Relaxed surfaces of Zr4N5H (Cm)

Miller indices refer to the conventional cell with roughly a = 10.7 Å, b = 3.2 Å, c = 7.9 Å, beta = 119.5°. A slab's termination, or an adsorbate's site, needn't be the most stable one. Unless it was free, the lattice is the bulk crystal's, which may come from another functional.

A (001) slab (2 H, 10 N and 8 Zr atoms), relaxed in PBEsol with the first 8 atoms held:
20
Lattice="3.2063 0 0 -1.6032 5.3136 0 0 0 27.6411" pbc="T T F"
N 0 0.994 11.476
Zr 1.603 2.303 12.288
N 0 3.769 12.881
H 0 4.731 13.305
N 1.603 1.64 14.337
Zr 0 2.952 14.964
N 1.603 4.352 15.72
Zr 1.603 0.524 16.207
N 0.002 3.147 7.655
Zr 1.605 4.285 8.179
N 1.605 0.484 8.884
Zr 0.002 1.924 9.347
N 1.604 3.369 10.155
Zr 0.001 4.875 10.922
N -0.001 1.96 17.007
Zr 1.603 3.455 17.771
N -0.001 4.877 18.365
Zr -0.001 0.985 18.914
N 1.602 2.194 19.715
H 1.601 2.856 20.499

A (101) slab (5 H, 25 N and 20 Zr atoms), relaxed in PBEsol with the first 10 atoms held:
50
Lattice="3.2063 0 0 0 16.0241 0 0 0 24.299" pbc="T T F"
Zr 0 0.079 12.034
Zr 0 3.166 12.111
N 1.603 4.814 12.136
N 1.603 7.98 12.072
N 1.603 14.524 12.123
N 1.603 1.61 12.21
Zr 0 9.569 12.158
N 1.603 11.023 12.166
H 1.603 13.473 12.151
Zr 0 6.429 12.265
H 1.603 7.334 7.167
N 1.603 1.466 7.48
N 1.603 8.289 7.556
N 1.603 11.283 7.579
Zr 0 3.11 7.682
N 1.603 4.41 7.725
Zr 0 9.722 7.735
Zr 0 12.827 7.672
N 1.603 14.434 7.662
Zr 0 0.012 7.819
Zr 1.603 4.872 9.741
N 0 3.257 9.835
Zr 1.603 7.944 9.826
N 0 12.792 9.794
H 0 2.208 9.928
N 0 6.397 9.926
N 0 9.607 9.89
Zr 1.603 14.357 9.938
N 0 15.865 9.875
Zr 1.603 11.221 9.989
Zr 1.603 11.315 14.246
N 0 0.02 14.44
N 0 3.2 14.357
N 0 6.275 14.431
H 0 8.663 14.362
N 0 9.715 14.425
Zr 1.603 14.412 14.383
Zr 1.603 1.649 14.549
Zr 1.603 4.747 14.478
N 0 12.851 14.461
Zr 0 6.654 16.438
N 1.603 1.26 16.614
Zr 0 9.678 16.553
Zr 0 12.789 16.604
Zr 0 16.012 16.621
N 1.603 5.193 16.653
N 1.603 11.245 16.651
N 1.603 14.317 16.7
N 1.603 8.175 16.755
H 1.603 4.278 17.126

A (201) slab (4 H, 20 N and 16 Zr atoms), relaxed in PBEsol with the first 15 atoms held:
40
Lattice="3.2063 0 0 1.6032 11.4451 0 0 0 27.1961" pbc="T T F"
Zr 1.603 3.86 11.682
N 3.206 2.252 11.874
Zr 1.603 0.631 12.176
N 1.603 10.571 12.582
Zr 3.206 9.036 12.713
N 1.603 7.505 13.113
H 1.603 6.481 13.348
N 1.603 4.083 13.848
Zr 3.206 2.655 14.129
N 1.603 1.081 14.359
Zr 1.603 11.044 14.855
N 3.206 9.435 15.048
Zr 1.603 7.815 15.35
N 3.206 6.309 15.756
Zr 1.603 4.774 15.887
N 3.206 0.995 7.632
Zr 3.206 11.162 7.849
N 1.603 9.503 7.976
Zr 3.206 8.141 8.585
N 1.603 6.536 8.748
Zr 3.206 4.957 9.079
N 1.603 3.432 9.344
Zr 3.206 1.875 9.499
N 1.603 0.301 9.923
H 3.206 10.732 10.206
N 3.206 8.372 10.638
Zr 1.603 6.913 10.992
N 3.206 5.342 11.156
N 3.206 3.234 16.34
H 3.206 2.189 16.474
N 1.603 11.279 17.019
Zr 3.206 9.774 17.36
N 1.603 8.229 17.645
Zr 3.206 6.684 17.866
N 1.603 5.169 18.233
Zr 3.206 3.619 18.435
Zr 3.206 0.617 18.896
N 1.603 2.176 18.919
N 3.206 10.684 19.426
H 3.206 9.95 20.143

A (31-2) slab (5 H, 25 N and 20 Zr atoms), relaxed in PBEsol with the first 13 atoms held:
50
Lattice="7.1669 0 0 0.0021 7.1698 0 0 0 24.8097" pbc="T T F"
H 1.358 5.226 10.51
Zr 3.497 3.673 12.05
N 5.66 4.301 12.033
N -0.001 0.078 12.129
Zr 2.176 0.6 12.092
N 4.294 1.443 12.101
Zr 6.467 2.193 12.133
N 1.451 2.806 12.101
Zr 5.055 6.451 12.138
N 3.006 5.761 12.242
H 6.373 4.51 12.776
Zr 1.345 2.957 14.316
N 3.509 3.584 14.3
H 3.464 5.907 6.519
N 2.603 5.686 7.051
N 4.239 1.634 7.647
N 1.418 2.843 7.604
N 5.794 4.176 7.614
Zr 0.615 5.078 7.603
N 0.184 0.041 7.682
Zr 2.225 0.722 7.697
Zr 6.426 2.074 7.701
Zr 3.588 3.66 7.731
N 0.669 5.03 9.73
N 2.171 0.761 9.773
N 6.441 2.17 9.816
N 3.574 3.58 9.816
Zr 5.627 4.417 9.827
Zr 0.014 0.016 9.881
Zr 4.328 1.313 9.873
Zr 1.458 2.907 9.897
N 5.162 6.49 9.99
Zr 4.296 1.465 14.348
Zr 0.036 7.097 14.345
N 2.145 0.744 14.387
N 6.442 2.133 14.431
Zr 2.895 5.732 14.373
N 5.028 6.46 14.447
N 0.832 5.05 14.614
H 4.253 3.822 14.996
Zr 2.238 0.761 16.513
Zr 6.285 2.276 16.537
Zr 5.047 6.293 16.533
N 0.004 0.024 16.625
N 4.372 1.3 16.583
N 2.866 5.924 16.626
N 1.353 2.879 16.671
Zr 0.761 5.078 16.65
N 5.965 4.364 16.899
H 2.286 3.156 17.046
